Relaxed crystal structures

Mg2Nb2MnIr3 (Pn-3m), relaxed in r2SCAN:
{"group": "Pn-3m", "origin": 2, "cell": {"a": 6.289}, "sites": [["Mg", "4b", 0, 0, 0], ["Nb", "4c", 0.5, 0.5, 0.5], ["Mn", "2a", 0.25, 0.25, 0.25], ["Ir", "6d", 0.25, 0.75, 0.75]]}

LiMg2V3Fe2Ir4 (P-3m1), relaxed in r2SCAN:
{"group": "P-3m1", "cell": {"a": 4.231, "c": 10.392}, "sites": [["Li", "1a", 0, 0, 0], ["Ir", "2d", "1/3", "2/3", 0.0819], ["V", "2d", "2/3", "1/3", 0.164], ["Fe", "2c", 0, 0, 0.2472], ["Mg", "2d", "1/3", "2/3", 0.3297], ["Ir", "2d", "2/3", "1/3", 0.414], ["V", "1b", 0, 0, 0.5]]}
